Relaxed crystal structures

Ga2SeS (R3m), relaxed in HSE06+D3:
{"group": "R3m", "cell": {"a": 3.649, "c": 23.192}, "sites": [["Ga", "3a", 0, 0, 0], ["Ga", "3a", 0, 0, 0.1049], ["S", "3a", 0, 0, 0.289], ["Se", "3a", 0, 0, 0.4896]]}

GaAlSe2 (R3m), relaxed in HSE06+D3:
{"group": "R3m", "cell": {"a": 3.72, "c": 23.775}, "sites": [["Al", "3a", 0, 0, 0], ["Ga", "3a", 0, 0, 0.1042], ["Se", "3a", 0, 0, 0.2859], ["Se", "3a", 0, 0, 0.487]]}

GaAlN2 (R3m), relaxed in HSE06+D3:
{"group": "R3m", "cell": {"a": 3.111, "c": 15.235}, "sites": [["Al", "3a", 0, 0, 0], ["Ga", "3a", 0, 0, 0.5003], ["N", "3a", 0, 0, 0.1226], ["N", "3a", 0, 0, 0.6278]]}

ScGaO2 (R3m), relaxed in HSE06+D3:
{"group": "R3m", "cell": {"a": 3.133, "c": 19.24}, "sites": [["Sc", "3a", 0, 0, 0], ["Ga", "3a", 0, 0, 0.4811], ["O", "3a", 0, 0, 0.2893], ["O", "3a", 0, 0, 0.7352]]}

Sc2O3 (P-3m1), no spin, relaxed in HSE06+D3:
{"group": "P-3m1", "cell": {"a": 3.337, "c": 5.523}, "sites": [["Sc", "2d", "1/3", "2/3", 0.2484], ["O", "2d", "1/3", "2/3", 0.6481], ["O", "1a", 0, 0, 0]]}

ScGaS2 (R-3m), relaxed in HSE06+D3:
{"group": "R-3m", "cell": {"a": 3.666, "c": 20.651}, "sites": [["Sc", "3a", 0, 0, 0], ["Ga", "3b", 0, 0, 0.5], ["S", "6c", 0, 0, 0.2633]]}

GaNbN2 (R3m), relaxed in HSE06+D3:
{"group": "R3m", "cell": {"a": 3.007, "c": 16.35}, "sites": [["Ga", "3a", 0, 0, 0], ["Nb", "3a", 0, 0, 0.5181], ["N", "3a", 0, 0, 0.111], ["N", "3a", 0, 0, 0.2768]]}

GaAlP2 (R3m), relaxed in HSE06+D3:
{"group": "R3m", "cell": {"a": 3.826, "c": 18.741}, "sites": [["Al", "3a", 0, 0, 0], ["Ga", "3a", 0, 0, 0.5002], ["P", "3a", 0, 0, 0.125], ["P", "3a", 0, 0, 0.6253]]}

ScGaN2 (R3m), relaxed in HSE06+D3:
{"group": "R3m", "cell": {"a": 3.284, "c": 16.149}, "sites": [["Sc", "3a", 0, 0, 0], ["Ga", "3a", 0, 0, 0.5018], ["N", "3a", 0, 0, 0.13], ["N", "3a", 0, 0, 0.6215]]}

ScGaN2 (R3m), relaxed in HSE06+D3:
{"group": "R3m", "cell": {"a": 3.136, "c": 16.118}, "sites": [["Ga", "3a", 0, 0, 0], ["Sc", "3a", 0, 0, 0.5092], ["N", "3a", 0, 0, 0.115], ["N", "3a", 0, 0, 0.2816]]}

ScGaCO (R3m), relaxed in HSE06+D3:
{"group": "R3m", "cell": {"a": 3.188, "c": 15.887}, "sites": [["Ga", "3a", 0, 0, 0], ["Sc", "3a", 0, 0, 0.5249], ["O", "3a", 0, 0, 0.1188], ["C", "3a", 0, 0, 0.2823]]}
